Relaxed structures: I4/mmm In(110) on R-3m KPrTe2(0001)

10 cells of In(110) on 6 of KPrTe2(0001), with [1-10] along [1-210]; the film is strained by +1.8% and −1.1% in the plane and −0.6% along its normal. The learned potential PET-MAD placed the film on the substrate, for up to three pairs of terminations. DFT then relaxed up to 6 Å on each side of the interface, with the rest of the substrate held and the rest of the film rigid, and the same atoms of each slab alone.

The interface (In50K18Pr18Te36), relaxed in r2SCAN+rVV10:
122
Lattice="-9.2523 0 0 -2.3131 -12.0191 0 0 0 48" pbc="T T F"
K -9.276 -8.029 6.535
K -2.337 -4.023 6.535
K -4.65 -0.017 6.535
Te -6.919 -9.339 8.449
Te -9.232 -5.332 8.449
Te -2.293 -1.326 8.449
Te -2.334 -9.363 8.476
Te -4.647 -5.356 8.476
Te -6.96 -1.35 8.476
Pr -9.273 -10.697 10.275
Pr -4.608 -10.678 10.265
Pr -6.921 -6.671 10.265
Pr -2.334 -6.691 10.275
Pr -9.234 -2.665 10.265
Pr -4.647 -2.685 10.275
Te -9.252 -8.013 12.07
Te -4.626 -8.013 12.07
Te -6.939 -4.006 12.07
Te -2.313 -4.006 12.07
Te -4.626 0 12.07
Te 0 0 12.07
K -6.939 -9.348 14.345
K -2.313 -9.348 14.345
K -9.252 -5.342 14.345
K -4.626 -5.342 14.345
K -6.939 -1.335 14.345
K -2.313 -1.335 14.345
Te -9.252 -10.684 16.621
Te -4.626 -10.684 16.621
Te -6.939 -6.677 16.621
Te -2.313 -6.677 16.621
Te -9.252 -2.671 16.621
Te -4.626 -2.671 16.621
Pr -9.252 -8.013 18.405
Pr -4.626 -8.013 18.405
Pr -6.939 -4.006 18.405
Pr -2.313 -4.006 18.405
Pr -4.626 0 18.405
Pr 0 0 18.405
Te -6.939 -9.348 20.19
Te -2.313 -9.348 20.19
Te -9.252 -5.342 20.19
Te -4.626 -5.342 20.19
Te -6.939 -1.335 20.19
Te -2.313 -1.335 20.19
K -9.252 -10.684 22.466
K -4.626 -10.684 22.466
K -6.939 -6.677 22.466
K -2.313 -6.677 22.466
K -9.252 -2.671 22.466
K -4.626 -2.671 22.466
Te -9.252 -8.013 24.741
Te -4.626 -8.013 24.741
Te -6.939 -4.006 24.741
Te -2.313 -4.006 24.741
Te -4.626 0 24.741
Te 0 0 24.741
Pr -6.96 -9.335 26.521
Pr -2.296 -9.327 26.503
Pr -9.244 -5.357 26.543
Pr -4.644 -5.375 26.516
Pr -6.935 -1.321 26.501
Pr -2.299 -1.331 26.505
Te -9.288 -10.698 28.261
Te -4.59 -10.625 28.29
Te -6.924 -6.691 28.349
Te -2.355 -6.683 28.289
Te -4.615 -2.707 28.299
Te -9.212 -2.643 28.282
K -6.909 -11.955 30.261
K -9.398 -8.066 30.425
K -2.102 -4.094 30.532
In -5.091 -8.594 30.627
In -8.206 -2.021 31.178
In -5.457 -3.117 31.321
In -7.931 -5.044 31.74
In -5 -5.954 31.92
In -1.387 -0.455 31.852
In -2.771 -9.684 32.232
In -9.539 -11.49 32.568
In -7.115 -9.45 32.734
In -3.589 -1.968 33.284
In -3.051 -7.055 33.922
In -0.712 -2.765 33.951
In -6.874 -6.8 34.285
In -9.73 -5.639 34.25
In -9.683 -8.89 34.39
In -6.905 -2.228 34.398
In -4.749 -9.509 34.598
In -7.153 -11.748 34.726
In -4.64 -4.453 34.702
In -2.474 -11.778 34.761
In -9.354 -11.843 36.94
In -4.728 -11.843 36.94
In -7.041 -9.439 36.94
In -2.415 -9.439 36.94
In -9.354 -7.035 36.94
In -4.728 -7.035 36.94
In -7.041 -4.632 36.94
In -2.415 -4.632 36.94
In -9.354 -2.228 36.94
In -4.728 -2.228 36.94
In -7.041 -11.849 39.251
In -2.414 -11.849 39.251
In -9.354 -9.445 39.251
In -4.728 -9.445 39.251
In -7.041 -7.041 39.251
In -2.414 -7.041 39.251
In -9.354 -4.637 39.251
In -4.728 -4.637 39.251
In -7.041 -2.234 39.251
In -2.414 -2.234 39.251
In -9.353 -11.844 41.586
In -4.727 -11.844 41.586
In -7.04 -9.44 41.586
In -2.414 -9.44 41.586
In -9.353 -7.036 41.586
In -4.727 -7.036 41.586
In -7.04 -4.632 41.586
In -2.414 -4.632 41.586
In -9.353 -2.229 41.586
In -4.727 -2.229 41.586

The strained slab of I4/mmm In(110) alone (In50), relaxed in r2SCAN+rVV10:
50
Lattice="-9.2523 0 0 -2.3131 -12.0191 0 0 0 22.4" pbc="T T F"
In -9.293 -11.661 6.453
In -4.667 -11.661 6.453
In -6.98 -9.258 6.453
In -2.354 -9.258 6.453
In -9.293 -6.854 6.453
In -4.667 -6.854 6.453
In -6.98 -4.45 6.453
In -2.354 -4.45 6.453
In -9.293 -2.046 6.453
In -4.667 -2.046 6.453
In -6.98 -11.662 8.791
In -2.354 -11.662 8.791
In -9.293 -9.258 8.791
In -4.667 -9.258 8.791
In -6.98 -6.855 8.791
In -2.354 -6.855 8.791
In -9.293 -4.451 8.791
In -4.667 -4.451 8.791
In -6.98 -2.047 8.791
In -2.354 -2.047 8.791
In -9.292 -11.662 11.2
In -4.666 -11.662 11.2
In -6.979 -9.258 11.2
In -2.353 -9.258 11.2
In -9.292 -6.855 11.2
In -4.666 -6.855 11.2
In -6.979 -4.451 11.2
In -2.353 -4.451 11.2
In -9.292 -2.047 11.2
In -4.666 -2.047 11.2
In -6.979 -11.668 13.511
In -2.353 -11.668 13.511
In -9.292 -9.264 13.511
In -4.666 -9.264 13.511
In -6.979 -6.861 13.511
In -2.353 -6.861 13.511
In -9.292 -4.457 13.511
In -4.666 -4.457 13.511
In -6.979 -2.053 13.511
In -2.353 -2.053 13.511
In -9.291 -11.663 15.846
In -4.665 -11.663 15.846
In -6.978 -9.259 15.846
In -2.352 -9.259 15.846
In -9.291 -6.856 15.846
In -4.665 -6.856 15.846
In -6.978 -4.452 15.846
In -2.352 -4.452 15.846
In -9.291 -2.048 15.846
In -4.665 -2.048 15.846
